Relaxed structures: amorphous SiO2/HfO2 with an oxide layer of 50% Ga and 50% La

Each slab has the added oxide between SiO2 below and HfO2 above. Learned potentials melted, quenched and relaxed it. DFT then relaxed only its middle, for up to 12 steps.

A slab (Ga4Hf24La4O108Si24), relaxed in r2SCAN:
164
Lattice="10.5 0 0 0 10.5 0 0 0 29" pbc="T T F"
O 8.519 3.264 5.322
O 7.074 5.351 5.251
O 4.987 6.878 5.411
O 9.658 9.838 5.443
O 0.181 1.954 5.591
O 0.359 4.674 5.603
O 10.15 7.222 5.614
O 5.812 2.971 5.689
O 3.707 4.437 5.726
O 2.232 6.563 5.681
O 7.643 7.976 5.692
Si 7.146 3.866 5.92
Si 6.57 6.749 5.902
Si 9.993 3.36 6.014
Si 3.713 6.039 6.074
Si 9.18 8.419 6.119
Si 0.029 0.477 6.242
Si 0.732 6.16 6.183
O 3.584 1.677 6.334
Si 4.358 3.107 6.423
O 1.559 10.446 6.451
Si 2.772 0.63 7.293
O 7.267 3.893 7.544
O 6.54 6.491 7.49
O 9.819 3.483 7.625
O 9.779 0.637 7.687
O 3.912 6.239 7.678
O 9.44 8.628 7.738
O 0.684 6.24 7.813
O 3.672 9.899 7.894
O 4.418 3.445 7.994
O 2.139 1.494 8.521
Si 8.556 4.02 8.499
Si 5.299 6.483 8.502
O 8.817 5.601 8.822
Si 9.726 9.904 8.763
O 5.256 7.951 9.104
Si 10.336 6.097 9.176
Si 4.507 9.368 9.214
Si 5.159 3.59 9.452
O 5.617 5.19 9.476
O 5.654 10.458 9.461
O 8.307 10.467 9.501
O 0.586 10.032 9.596
O 6.335 2.391 9.717
Si 1.404 0.943 9.871
Si 6.925 0.754 10.032
O 8.73 3.333 9.966
O 0.5 4.808 9.955
O 10.343 7.412 10.122
O 0.401 2.089 10.279
Si 10.283 3.501 10.547
O 3.581 9.085 10.496
O 4.15 3.537 10.72
O 2.286 0.627 11.17
O 7.093 0.724 11.632
Si 0.026 7.837 11.728
Si 2.672 9.638 11.708
O 1.422 8.649 11.921
O 10.092 3.674 12.125
Si 3.912 3.708 12.344
O 9.305 8.659 12.33
O 0.232 6.377 12.444
O 8.259 5.314 12.545
La 7.441 2.832 12.567
O 2.425 3.476 12.817
Si 9.848 5.121 12.879
O 4.396 5.2 12.934
O 4.995 2.702 13.03
O 3.488 9.833 13.086
La 7.727 9.777 13.608
O 6.113 7.031 13.695
O 3.389 7.419 13.923
Ga 7.272 5.609 14.049
Si 4.609 6.368 14.026
O 8.208 1.503 14.293
O 10.1 4.673 14.375
O 6.705 3.948 14.505
Si 3.609 8.949 14.457
Ga 5.211 2.915 14.941
La 1.733 3.249 15.005
O 5.128 8.993 15.113
O 5.101 1.171 15.338
O 0.335 1.547 15.388
O 8.161 6.45 15.39
O 4.917 6.119 15.623
O 2.743 9.504 15.674
Ga 9.121 2.101 15.835
O 7.763 9.213 15.777
O 3.958 3.721 16.013
Hf 6.51 7.563 16.047
Ga 9.64 5.365 16.074
O 0.942 4.934 16.438
O 8.682 3.785 16.57
Hf 4.779 10.421 16.763
La 0.973 10.356 17.135
O 9.167 1.144 17.484
Hf 4.548 4.977 17.612
O 6.073 8.805 17.585
O 3.186 0.66 17.703
O 6.335 0.837 17.684
O 6.384 6.246 17.686
O 9.431 6.238 17.736
O 9.691 9.002 17.685
O 2.891 6.155 17.795
Hf 7.935 9.928 17.927
O 1.129 2.504 18.047
O 6.04 3.699 18.238
Hf 1.347 4.617 18.323
Hf 8.003 4.686 18.438
O 3.219 3.743 18.761
O 10.006 4.066 18.987
O 1.221 8.51 18.991
Hf 9.839 7.569 19.183
Hf 2.745 1.842 19.284
Hf 6.361 1.992 19.339
Hf 9.793 2.097 19.295
Hf 2.811 7.41 19.39
Hf 6.097 7.505 19.394
O 7.939 8.515 19.39
O 4.387 8.578 19.408
O 8.034 0.674 19.733
O 7.993 3.134 19.681
O 4.648 5.994 19.743
O 0.969 0.852 19.82
O 1.055 6.051 19.798
O 4.576 1.154 19.864
O 7.938 6.047 19.87
O 2.77 1.997 21.46
O 6.275 1.994 21.46
O 9.773 1.997 21.463
O 2.77 7.248 21.462
O 6.275 7.245 21.457
O 9.776 7.245 21.457
O 2.774 4.718 21.657
O 6.274 4.717 21.65
O 9.774 4.717 21.659
O 2.772 9.97 21.659
O 6.274 9.966 21.653
O 9.773 9.968 21.654
Hf 1.022 0.584 21.946
Hf 4.524 0.582 21.942
Hf 8.024 0.584 21.944
Hf 1.024 5.834 21.945
Hf 4.524 5.832 21.941
Hf 8.024 5.832 21.94
Hf 2.773 3.246 23.046
Hf 6.273 3.246 23.043
Hf 9.773 3.246 23.049
Hf 2.772 8.496 23.047
Hf 6.274 8.494 23.043
Hf 9.773 8.495 23.043
O 4.523 1.949 23.415
O 1.023 1.951 23.421
O 8.024 1.951 23.419
O 1.021 7.201 23.42
O 4.525 7.199 23.416
O 8.024 7.2 23.413
O 1.024 4.394 23.473
O 4.524 4.391 23.468
O 8.02 4.394 23.47
O 1.02 9.644 23.471
O 4.524 9.641 23.47
O 8.022 9.643 23.47

A slab (Ga4Hf24La4O108Si24), relaxed in r2SCAN:
164
Lattice="10.5 0 0 0 10.5 0 0 0 29" pbc="T T F"
O 1.726 0.815 5.25
O 8.563 4.352 5.303
O 4.494 1.259 5.449
O 8.873 7.211 5.383
O 9.904 9.843 5.371
O 7.326 1.817 5.574
O 9.898 2.016 5.608
O 2.766 3.223 5.631
Si 0.227 0.651 5.912
Si 2.967 1.622 5.942
O 5.592 3.574 5.855
O 6.58 5.995 5.912
Si 8.563 2.838 5.989
Si 8.208 5.837 5.959
Si 5.797 2.002 6.117
O 1.761 5.754 6.136
Si 9.53 8.482 6.198
Si 2.728 4.519 6.585
Si 5.654 4.928 6.72
O 4.114 5.325 6.846
O 0.451 7.987 6.752
Si 1.43 6.865 7.287
O 8.553 8.902 7.412
O 0.432 0.506 7.528
O 2.876 1.287 7.536
O 8.64 5.703 7.53
O 8.455 3.114 7.603
O 5.712 1.647 7.687
O 2.737 7.598 7.917
O 2.188 3.916 8
O 6.353 4.644 8.167
Si 7.969 4.474 8.377
Si 1.719 0.686 8.511
O 0.811 6.047 8.539
O 6.681 10.021 8.83
Si 8.082 9.222 8.909
Si 5.96 0.945 9.118
O 2.307 9.832 9.105
Si 1.658 4.845 9.245
Si 2.733 8.304 9.405
O 9.169 10.283 9.542
O 1.337 1.588 9.803
O 6.823 2.023 9.942
O 8.339 4.22 9.908
O 8.026 7.948 9.877
O 4.307 8.175 9.917
O 4.702 0.614 10.114
O 3.011 5.223 10.111
O 0.627 4.211 10.323
O 1.778 7.809 10.591
Si 7.821 2.956 10.801
Si 9.148 0.284 11.075
O 8.985 1.888 11.225
Si 1.34 1.202 11.373
Si 4.796 7.984 11.437
Si 7.875 8.161 11.502
O 0.161 0.095 11.713
Si 4.294 0.425 11.686
Si 3.316 5.331 11.704
O 2.679 0.483 11.84
O 6.344 7.687 11.766
O 8.061 9.807 11.793
Si 0.677 4.085 11.932
O 7.164 3.599 12.084
O 3.932 6.782 12.142
O 1.208 2.565 12.259
O 4.131 4.126 12.35
O 9.004 7.417 12.312
O 4.538 9.381 12.259
O 1.831 5.188 12.449
La 0.668 7.853 12.623
O 4.957 1.478 12.65
Ga 5.648 3.136 12.844
O 9.888 4.475 12.777
O 0.642 9.264 14.467
O 5.653 3.521 14.595
La 3.156 3.399 14.811
Hf 9.966 4.752 14.762
O 5.829 6.504 14.83
O 6.336 10.388 14.76
O 0.467 6.446 14.885
La 5.006 8.557 14.965
O 0.685 3.29 15.109
La 0.603 0.763 15.675
O 3.015 1.353 15.658
Ga 0.991 7.975 15.816
O 8.634 0.992 15.944
O 8.335 4.724 15.866
Hf 6.222 4.959 15.851
O 2.83 8.252 15.865
Si 7.363 10.428 15.956
O 7.772 8.888 16.316
O 4.249 4.512 16.472
Ga 3.502 0.882 17.34
O 0.039 8.68 17.271
O 4.586 9.777 17.308
O 6.734 0.483 17.394
O 2.131 3.34 17.641
O 6.867 3.382 17.63
O 6.923 6.311 17.596
O 1.797 6.655 17.67
O 4.335 6.787 17.74
O 2.044 10.271 17.717
O 10.498 1.43 17.874
Hf 8.413 1.643 17.961
Hf 3.071 5.092 17.992
Hf 8.575 8.204 18.033
Hf 3.122 8.421 17.962
Ga 8.17 4.867 18.105
O 9.428 6.264 18.191
O 9.339 3.475 18.621
O 8.895 10.296 18.644
O 4.525 1.527 18.767
Hf 0.789 3.001 19.068
Hf 0.431 10.107 19.107
Hf 5.746 10.185 19.071
Hf 5.699 6.694 19.197
Hf 5.721 3.157 19.261
Hf 0.525 6.808 19.26
O 4.497 4.798 19.372
O 7.026 8.414 19.433
O 4.55 8.559 19.496
O 1.83 8.44 19.625
O 7.034 1.51 19.683
O 1.584 4.943 19.651
O 7.058 4.926 19.734
O 9.815 8.345 19.706
O 1.583 1.328 19.787
O 0.602 3.166 21.329
O 5.851 3.166 21.335
O 0.6 6.667 21.33
O 5.849 6.668 21.335
O 0.599 10.166 21.33
O 5.848 10.167 21.336
O 3.13 3.167 21.529
O 8.379 3.168 21.532
O 3.128 6.666 21.529
O 8.376 6.67 21.533
O 3.127 10.167 21.53
O 8.376 10.168 21.533
Hf 2.016 1.417 21.813
Hf 7.265 1.418 21.821
Hf 2.017 4.915 21.814
Hf 7.267 4.918 21.819
Hf 2.015 8.416 21.814
Hf 7.263 8.418 21.822
Hf 4.602 3.166 22.919
Hf 9.854 3.167 22.917
Hf 4.6 6.665 22.919
Hf 9.852 6.667 22.917
Hf 4.599 10.166 22.92
Hf 9.852 10.167 22.917
O 0.647 1.418 23.285
O 3.455 1.418 23.342
O 5.896 1.416 23.292
O 8.707 1.418 23.345
O 0.648 4.915 23.285
O 3.456 4.917 23.343
O 5.897 4.916 23.289
O 8.708 4.92 23.345
O 0.647 8.417 23.288
O 3.454 8.417 23.341
O 5.895 8.417 23.294
O 8.707 8.419 23.346

A slab (Ga4Hf24La4O108Si24), relaxed in r2SCAN:
164
Lattice="10.5 0 0 0 10.5 0 0 0 29" pbc="T T F"
O 9.453 1.031 5.276
O 2.692 1.472 5.288
O 0.976 9.902 5.268
O 3.265 4.152 5.511
O 4.354 6.725 5.534
O 9.105 8.671 5.474
O 3.424 9.337 5.461
O 8.498 3.562 5.657
Si 9.963 10.041 5.787
O 0.69 3.065 5.906
O 5.934 4.643 5.946
Si 2.359 10.477 5.883
Si 2.338 2.895 6.038
O 8.193 6.123 6.001
Si 9.647 2.476 6.071
Si 4.397 5.188 6.149
Si 4.208 8.184 6.281
Si 7.524 4.675 6.386
Si 8.807 7.499 6.608
O 5.645 8.907 6.559
O 9.979 10.101 7.409
O 2.252 0.192 7.515
O 10.143 7.243 7.471
O 9.347 2.107 7.634
O 2.799 2.696 7.595
O 3.351 7.867 7.634
O 3.961 5.355 7.717
O 7.769 8.031 7.714
Si 6.704 9.219 7.744
O 7.481 0.161 7.761
O 7.533 4.379 7.972
Si 9.003 0.622 8.191
Si 2.952 1.328 8.46
Si 3.072 6.487 8.469
O 1.5 6.109 8.603
O 4.458 0.77 8.723
Si 0.395 7.244 8.9
O 5.93 9.141 9.184
O 1.28 8.526 9.472
Si 7.114 4.461 9.556
O 6.081 5.681 9.713
O 9.117 0.53 9.774
O 2.1 1.487 9.803
Si 4.946 10.223 9.841
O 3.695 6.695 9.926
O 9.853 6.896 10.05
O 6.483 3.054 10.136
O 8.384 4.806 10.512
O 3.686 9.476 10.562
Si 4.923 6.069 10.807
Si 2.166 8.847 10.793
O 5.679 0.624 10.972
Si 9.17 6.031 11.226
Si 1.609 1.269 11.326
Si 9.23 0.864 11.359
Si 6.421 2.053 11.427
O 0.088 1.764 11.547
O 4.467 4.734 11.553
O 1.527 10.13 11.609
O 7.97 1.77 11.849
O 5.427 7.274 11.762
O 2.121 7.624 11.832
O 8.31 7.064 12.129
O 10.341 5.363 12.158
O 2.675 1.856 12.347
O 9.21 10.059 12.255
Ga 6.886 8.11 12.381
O 5.702 2.335 12.842
O 6.317 9.523 13.285
La 4.178 10.468 13.259
La 3.667 3.832 13.376
Si 2.412 7.342 13.446
Si 0.069 5.545 13.754
O 3.312 6.106 13.791
O 0.805 7.025 13.969
O 2.702 8.824 14.015
La 0.016 9.39 13.987
O 9.124 5.471 14.446
O 1.087 4.489 14.46
La 7.336 1.09 14.777
O 3.927 1.635 14.842
O 9.595 1.543 14.988
O 8.599 9.194 15.049
O 7.008 3.351 15.939
Ga 7.24 8.47 15.941
Hf 8.042 5.032 16.029
O 0.955 10.401 15.952
Si 0.171 1.321 16.148
O 6.831 6.641 16.066
O 6.142 9.99 16.07
O 1.373 2.473 16.202
Ga 1.005 4.272 16.309
Ga 3.216 1.447 16.427
O 9.984 5.112 17.041
O 10.053 1.084 17.634
O 4.766 1.562 17.586
O 2.093 5.066 17.59
O 4.929 4.833 17.792
O 10.106 8.255 17.831
O 7.415 8.444 17.846
O 2.413 0.756 17.864
O 7.324 1.33 17.911
O 2.109 8.223 17.92
O 4.929 8.31 17.942
O 7.487 4.889 18.011
Hf 6.136 3.124 18.088
Hf 0.82 6.626 18.221
Hf 0.832 9.904 18.184
Hf 6.034 10.138 18.161
Hf 5.976 6.582 18.251
Hf 3.389 4.742 19.318
Hf 8.78 1.348 19.361
O 9.834 3.058 19.415
Hf 8.704 8.329 19.41
Hf 3.486 8.357 19.41
Hf 3.442 1.452 19.481
Hf 8.815 4.675 19.526
O 4.684 3.091 19.574
O 9.822 6.447 19.563
O 4.493 6.514 19.645
O 9.841 10.07 19.616
O 4.562 10.191 19.564
O 2.187 3.074 19.842
O 7.31 3.075 19.833
O 1.997 6.475 19.846
O 7.247 6.687 19.849
O 7.303 10.025 19.836
O 2.011 9.968 19.899
O 3.2 1.304 21.52
O 8.451 1.304 21.522
O 3.2 4.798 21.518
O 8.45 4.8 21.523
O 3.199 8.303 21.515
O 8.448 8.302 21.521
O 0.672 1.307 21.716
O 5.922 1.299 21.71
O 0.671 4.802 21.714
O 5.922 4.796 21.715
O 0.671 8.303 21.716
O 5.921 8.298 21.712
Hf 7.04 3.048 22.003
Hf 1.79 3.055 22.004
Hf 7.036 6.548 22.003
Hf 1.785 6.552 22
Hf 7.038 10.049 22.003
Hf 1.787 10.054 22.002
Hf 4.454 1.298 23.103
Hf 9.703 1.303 23.107
Hf 4.451 4.796 23.104
Hf 9.702 4.801 23.107
Hf 4.449 8.297 23.101
Hf 9.699 8.301 23.106
O 5.601 3.045 23.529
O 0.351 3.054 23.532
O 3.159 3.052 23.479
O 8.408 3.052 23.48
O 5.596 6.546 23.527
O 0.347 6.551 23.529
O 3.155 6.553 23.471
O 8.405 6.555 23.478
O 3.156 10.049 23.475
O 5.598 10.048 23.525
O 0.348 10.053 23.527
O 8.406 10.052 23.478

A slab (Ga4Hf24La4O108Si24), relaxed in r2SCAN:
164
Lattice="10.5 0 0 0 10.5 0 0 0 29" pbc="T T F"
O 9.097 1.572 5.18
O 8.231 4.339 5.268
O 7.171 6.848 5.27
O 8.261 9.441 5.325
O 0.413 10.182 5.569
Si 9.341 0.075 5.831
O 5.529 4.785 5.94
O 3.192 10.084 5.921
Si 8.939 3.014 5.972
Si 7.1 5.345 5.95
Si 7.196 8.347 5.958
O 5.653 8.899 5.976
O 5.599 0.946 6.154
O 2.897 3.779 6.393
O 10.487 3.394 6.483
Si 4.717 10.113 6.541
Si 1.708 10.411 6.553
O 1.726 1.472 6.991
O 7.702 2.66 6.995
Si 4.393 4.19 6.999
Si 1.526 3.075 7.057
Si 6.295 1.896 7.292
O 9.164 0.213 7.449
O 7.541 5.536 7.51
O 7.702 8.119 7.487
O 5.116 2.912 7.695
O 1.435 9.415 7.809
O 4.487 10.1 8.15
O 4.138 5.215 8.232
O 6.744 0.899 8.484
Si 7.386 6.855 8.454
O 1.603 3.578 8.59
Si 8.28 0.438 8.769
O 5.848 6.997 8.953
Si 1.591 9.06 9.393
Si 4.752 5.961 9.527
O 8.396 6.778 9.674
O 1.486 7.436 9.653
O 8.071 9.588 9.651
Si 4.428 10.111 9.75
O 8.864 1.534 9.839
O 3.012 9.462 10.038
Si 1.65 3.552 10.198
O 4.596 1.088 10.34
O 0.532 9.925 10.26
O 2.449 4.928 10.387
O 5.611 5.089 10.59
O 3.818 6.866 10.556
O 5.562 9.265 10.565
O 2.393 2.244 10.733
Si 2.192 6.477 10.785
Si 7.099 9.611 10.943
O 7.016 2.999 11.027
O 0.319 3.633 11.113
Si 8.672 7.205 11.202
Si 8.115 1.847 11.266
O 10.018 8.001 11.399
Si 3.743 1.81 11.509
O 7.274 0.507 11.71
Si 5.9 3.918 11.708
O 7.477 8.241 11.758
Si 0.291 9.387 11.812
O 4.505 3.168 11.915
O 8.698 5.926 12.129
O 1.542 6.403 12.236
O 9.055 2.372 12.457
La 5.488 6.948 12.607
O 1.642 9.121 12.59
Si 10.481 3.146 12.652
O 9.788 10.264 12.715
O 3.565 0.932 12.821
Ga 10.365 6.043 12.993
O 6.237 4.676 13.081
O 0.972 2.072 13.389
O 10.394 4.371 13.668
O 3.904 7.368 13.987
O 10.123 7.419 14.135
Ga 10.427 0.608 14.192
Ga 2.719 1.438 14.335
O 6.627 7.191 14.714
La 1.785 8.385 14.715
O 1.545 0.217 15.027
O 9.151 1.431 15.235
O 7.45 9.762 15.185
Hf 8.521 7.918 15.307
La 7.051 4.4 15.403
O 3.761 2.137 15.643
Ga 4.941 7.341 15.557
O 8.826 5.863 15.818
Si 7.778 0.676 15.858
O 6.701 1.914 15.899
O 9.989 9.191 15.908
O 4.919 5.574 16.102
O 3.89 8.634 16.347
Hf 4.815 2.074 17.277
O 8.408 0.368 17.415
La 10.069 2.244 17.446
O 8.359 7.705 17.438
O 8.531 3.969 17.509
O 6.031 3.816 17.65
O 0.695 4.346 17.626
O 5.901 0.315 17.715
Hf 9.612 5.731 17.654
O 0.49 7.417 17.725
O 0.681 0.227 17.799
O 5.609 7.419 17.937
Hf 9.811 9.213 17.918
Hf 4.733 5.376 18.077
Hf 4.599 9.319 18.088
O 3.521 0.733 18.211
O 3.59 3.571 18.269
O 3.005 5.981 18.886
Hf 1.894 4.128 19.203
Hf 7.192 7.516 19.237
Hf 1.926 0.305 19.291
Hf 7.253 0.508 19.276
Hf 7.355 3.804 19.259
O 8.357 5.788 19.258
Hf 1.688 7.413 19.338
O 3.025 8.955 19.254
O 8.525 2.131 19.381
O 8.372 9.238 19.447
O 1.112 2.238 19.578
O 5.965 2.177 19.715
O 5.89 5.564 19.746
O 0.607 5.698 19.822
O 0.553 9.161 19.772
O 5.861 9.216 19.78
O 1.826 0.432 21.404
O 7.078 0.44 21.411
O 1.828 3.936 21.405
O 7.078 3.93 21.411
O 1.828 7.434 21.409
O 7.077 7.434 21.41
O 4.55 0.435 21.6
O 9.799 0.434 21.6
O 4.55 3.933 21.604
O 9.8 3.935 21.602
O 4.551 7.434 21.605
O 9.799 7.435 21.603
Hf 0.414 2.185 21.886
Hf 5.668 2.184 21.896
Hf 0.416 5.685 21.892
Hf 5.665 5.683 21.894
Hf 0.415 9.184 21.89
Hf 5.665 9.186 21.891
Hf 3.078 0.433 22.99
Hf 8.331 0.434 22.994
Hf 3.078 3.932 22.992
Hf 8.331 3.933 22.995
Hf 3.079 7.433 22.993
Hf 8.33 7.434 22.994
O 1.784 2.185 23.359
O 4.226 2.182 23.418
O 7.035 2.187 23.374
O 9.479 2.183 23.415
O 1.784 5.684 23.367
O 4.226 5.683 23.418
O 7.035 5.685 23.367
O 9.477 5.684 23.418
O 1.784 9.188 23.365
O 4.225 9.184 23.415
O 7.035 9.188 23.365
O 9.477 9.184 23.418

A slab (Ga4Hf24La4O108Si24), relaxed in r2SCAN:
164
Lattice="10.5 0 0 0 10.5 0 0 0 29" pbc="T T F"
O 8.393 4.509 5.287
O 8.244 7.063 5.277
O 7.973 9.884 5.362
O 0.347 5.81 5.498
O 7.394 2.097 5.63
O 5.726 4.216 5.762
O 3.001 4.612 5.791
Si 9.213 5.822 5.814
O 9.852 1.128 5.965
Si 8.248 0.815 6.138
Si 7.237 3.66 6.066
Si 8.273 8.459 6.119
O 0.649 3.451 6.209
Si 1.443 4.853 6.302
O 4.195 2.248 6.399
Si 4.308 3.884 6.486
O 9.821 8.393 6.555
Si 0.405 1.994 6.846
O 1.873 1.411 7.096
O 9.158 5.789 7.441
O 1.326 9.439 7.365
Si 3.43 1.327 7.486
O 7.431 8.527 7.534
O 3.8 10.243 7.591
O 7.784 0.582 7.692
O 7.485 3.846 7.679
O 1.698 5.361 7.832
Si 0.031 8.687 7.958
O 4.382 4.26 8.089
O 10.147 2.132 8.241
O 3.086 7.684 8.153
Si 2.68 9.255 8.213
Si 8.338 4.94 8.537
Si 7.905 9.722 8.573
Si 1.965 6.646 8.771
O 0.535 7.417 8.829
O 9.495 9.501 8.902
O 3.798 1.893 8.958
Si 4.289 3.35 9.471
O 9.227 4.083 9.595
O 7.546 5.953 9.554
Si 9.924 2.636 9.735
O 2.339 9.57 9.772
O 6.961 9.769 9.827
O 2.632 6.232 10.117
O 5.582 3.34 10.422
O 0.83 2.785 10.471
O 9.127 1.528 10.578
O 3.091 3.721 10.661
Si 7.633 6.255 11.166
Si 2.331 9.932 11.342
O 2.637 1.031 11.363
Si 2.761 5.343 11.415
Si 6.992 9.382 11.381
Si 2.046 2.515 11.457
O 6.978 7.754 11.513
O 9.106 6.283 11.775
Si 6.232 3.521 11.937
O 6.793 5.067 11.96
O 5.71 10.116 11.991
Si 8.56 1.304 12.085
O 7.338 2.368 12.121
O 4.096 5.682 12.145
O 0.961 9.535 12.107
O 8.177 10.203 12.142
O 1.383 5.361 12.173
O 3.442 9.1 12.176
O 1.911 2.934 12.961
Si 4.646 9.664 13.104
O 5.275 3.357 13.243
O 9.569 1.591 13.298
Ga 9.328 6.707 13.517
Si 0.73 9.117 13.686
Ga 1.23 4.488 13.79
O 9.71 8.529 13.796
O 4.115 0.445 13.959
La 4.991 6.073 14.099
O 5.317 8.584 14.103
O 1.776 8.053 14.33
Ga 5.104 1.987 14.503
O 7.724 6.676 14.506
O 10.433 5.648 14.558
O 1.008 10.436 14.616
O 6.649 1.014 14.949
O 2.577 5.202 14.926
Hf 10.332 1.567 15.129
La 7.527 8.89 15.184
O 0.908 3.183 15.287
O 3.779 2.507 15.757
O 8.871 2.763 15.968
Hf 1.686 6.898 16.004
O 5.104 4.864 16.085
O 3.761 7.274 16.146
La 3.164 10.356 16.132
O 9.2 0.043 16.218
Ga 2.353 3.774 16.195
La 8.884 5.484 16.521
O 10.278 7.625 16.49
Hf 7.655 1.416 16.712
O 1.223 0.779 17.127
O 6.857 7.428 17.071
O 5.84 2.05 17.151
O 1.419 5.274 17.358
Hf 5.092 6.478 17.402
O 1.916 8.563 17.547
Hf 10.386 9.421 17.542
Hf 4.761 3.566 17.627
O 6.695 10.178 17.654
O 2.734 3.142 17.99
O 6.49 4.9 18.151
O 3.861 0.684 18.284
O 9.198 4.618 18.487
O 8.846 8.735 18.486
O 3.864 5.358 18.6
O 7.752 1.992 18.742
O 4.777 7.974 18.736
Hf 6.958 8.5 18.883
Hf 5.772 0.971 19.044
Hf 1.902 1.196 19.016
O 0.072 0.07 19.323
Hf 2.049 4.716 19.275
Hf 7.682 3.888 19.391
Hf 2.903 8.276 19.386
O 5.353 2.934 19.578
O 1.161 2.899 19.923
O 1.618 6.725 19.881
O 2.385 9.981 19.982
O 5.968 9.792 20.146
O 7.007 7.286 20.599
O 9.459 8.248 20.992
O 8.856 4.179 21.078
O 3.766 4.687 21.22
O 6.397 1.306 21.329
O 6.294 4.753 21.339
O 3.833 8.157 21.344
Hf 10.191 10.217 21.294
O 3.783 1.308 21.38
O 9.104 1.41 21.358
Hf 0.342 6.776 21.546
O 1.012 4.78 21.563
Hf 5.273 3.034 21.715
Hf 5.379 6.567 21.746
Hf 10.441 2.978 21.823
O 1.083 1.121 21.887
O 1.105 8.725 22.093
Hf 5.18 10.246 22.058
Hf 7.954 7.989 22.417
O 5.979 8.515 22.547
Hf 7.866 4.68 22.741
O 9.258 6.413 22.753
Hf 7.733 1.367 22.894
Hf 2.559 4.783 22.865
O 8.693 9.888 22.856
Hf 2.659 1.503 23.026
Hf 2.799 8.13 23.002
O 6.627 3.119 23.224
O 6.828 6.354 23.243
O 3.906 3.104 23.256
O 3.984 6.395 23.265
O 1.53 6.538 23.307
O 9.102 3.037 23.375
O 1.429 3.113 23.428
O 3.36 10.084 23.451
O 6.117 0.424 23.633

A slab (Ga4Hf24La4O108Si24), relaxed in r2SCAN:
164
Lattice="10.5 0 0 0 10.5 0 0 0 29" pbc="T T F"
O 4.413 2.258 5.234
O 3.94 5.146 5.284
O 2.058 3.404 5.423
O 4.41 7.723 5.539
O 5.436 10.142 5.626
O 2.868 0.084 5.695
O 1.858 6.798 5.694
O 9.622 7.086 5.742
Si 3.628 3.621 5.768
O 0.536 1.276 5.932
O 7.02 7.79 5.9
Si 4.308 0.776 5.983
Si 3.434 6.524 6.02
O 0.703 9.109 6.113
Si 5.616 8.594 6.189
O 10.113 3.799 6.264
Si 0.883 2.815 6.352
O 7.891 5.193 6.373
Si 0.564 7.515 6.37
Si 1.424 10.497 6.432
Si 8.194 6.815 6.494
Si 8.693 3.921 7.037
O 8.135 2.381 7.085
O 3.928 3.719 7.357
O 4.317 1.161 7.575
O 3.536 6.479 7.63
O 5.439 8.671 7.806
O 1.507 2.741 7.869
O 0.491 7.145 7.967
O 1.609 0.13 8.053
O 6.822 0.281 8.103
O 8.406 7.182 8.074
Si 4.563 2.6 8.312
Si 7.302 1.797 8.369
O 6.127 2.892 8.409
O 8.848 4.271 8.598
Si 1.221 1.483 8.856
Si 9.74 7.282 9.013
Si 6.03 9.64 8.957
Si 3.291 6.738 9.213
O 10.25 1.563 9.486
O 6.921 5.743 9.568
O 2.459 8.11 9.56
O 9.726 8.718 9.716
O 7.84 1.858 9.909
O 4.193 2.452 9.861
Si 8.399 5.086 9.898
O 6.801 8.565 9.933
O 4.96 10.464 9.857
O 2.538 5.531 9.98
O 4.726 6.886 10.009
O 2.193 1.256 10.145
O 9.594 6.176 10.143
Si 6.293 7.066 10.315
Si 3.728 0.803 10.678
Si 9.216 1.543 10.736
Si 2.241 8.596 11.102
La 5.472 3.917 11.346
O 8.272 4.309 11.251
Si 9.68 9.112 11.28
O 8.999 0.056 11.389
O 3.157 9.849 11.403
Si 2.305 5.524 11.647
O 0.759 9.115 11.692
O 6.729 6.721 11.84
O 0.914 4.814 11.984
O 2.317 7.203 11.995
O 4.322 1.513 12.096
O 9.564 2.362 12.072
O 3.624 4.853 12.276
O 8.915 8.134 12.291
Ga 9.749 4.272 12.536
Si 7.929 6.98 12.952
O 6.569 3.497 13.177
O 8.9 5.77 13.421
Si 4.151 1.069 13.701
O 4.399 9.986 13.758
O 2.685 1.664 14.161
La 8.116 1.77 14.239
O 7.093 7.493 14.203
O 9.95 3.442 14.364
La 1.201 8.319 14.355
O 5.294 1.76 14.653
O 1.094 6.172 14.654
Ga 5.687 3.564 14.762
O 3.377 7.33 14.882
O 10.255 0.796 14.994
Hf 1.08 2.359 15.073
Ga 4.292 8.874 15.161
O 7.702 10.316 15.474
Ga 7.605 8.446 15.631
O 4.559 4.587 15.713
O 9.643 8.469 15.66
O 2.677 9.667 15.823
O 7.176 4.064 15.855
La 9.804 5.416 15.864
Hf 2.749 5.727 15.949
O 1.564 4.013 16.01
O 5.732 8.904 16.3
Hf 9.636 10.32 16.683
O 7.627 6.693 16.97
O 1.108 1.569 17.06
Hf 6.081 5.268 17.11
O 8.113 1.406 17.208
O 1.318 6.558 17.164
O 4.369 6.428 17.27
O 4.484 0.962 17.43
Hf 6.408 10.497 17.549
Hf 2.505 0.042 17.57
O 8.22 9.361 17.804
O 0.64 9.51 17.836
O 9.778 3.798 18.194
O 6.106 3.713 18.389
O 2.854 3.652 18.512
O 2.988 8.95 18.625
Hf 1.031 2.792 18.732
Hf 1.149 7.695 18.738
Hf 4.449 2.511 18.801
Hf 8.216 2.597 18.76
Hf 4.472 7.637 18.848
Hf 7.846 7.677 18.782
O 6.045 9.001 18.887
O 6.37 1.277 19.245
O 6.251 6.405 19.22
O 9.735 6.951 19.178
O 2.643 1.268 19.296
O 9.803 1.455 19.302
O 2.756 6.577 19.401
O 1.005 2.492 20.913
O 4.506 2.49 20.911
O 8.007 2.49 20.911
O 1.005 7.743 20.92
O 4.505 7.741 20.915
O 8.01 7.74 20.918
O 1.008 5.217 21.113
O 4.506 5.216 21.111
O 8.009 5.215 21.111
O 1.008 10.465 21.11
O 4.508 10.464 21.108
O 8.012 10.463 21.11
Hf 2.758 1.079 21.396
Hf 6.26 1.078 21.395
Hf 9.759 1.079 21.397
Hf 2.757 6.331 21.403
Hf 6.259 6.328 21.402
Hf 9.758 6.331 21.404
Hf 1.007 3.743 22.499
Hf 4.507 3.741 22.497
Hf 8.008 3.741 22.497
Hf 1.008 8.995 22.503
Hf 4.508 8.994 22.499
Hf 8.01 8.993 22.501
O 2.76 2.448 22.866
O 6.258 2.449 22.864
O 9.755 2.447 22.869
O 2.756 4.889 22.926
O 6.258 4.889 22.924
O 9.758 4.888 22.927
O 2.763 7.7 22.875
O 6.255 7.7 22.87
O 9.756 7.698 22.879
O 2.757 10.142 22.923
O 6.26 10.141 22.922
O 9.76 10.14 22.926
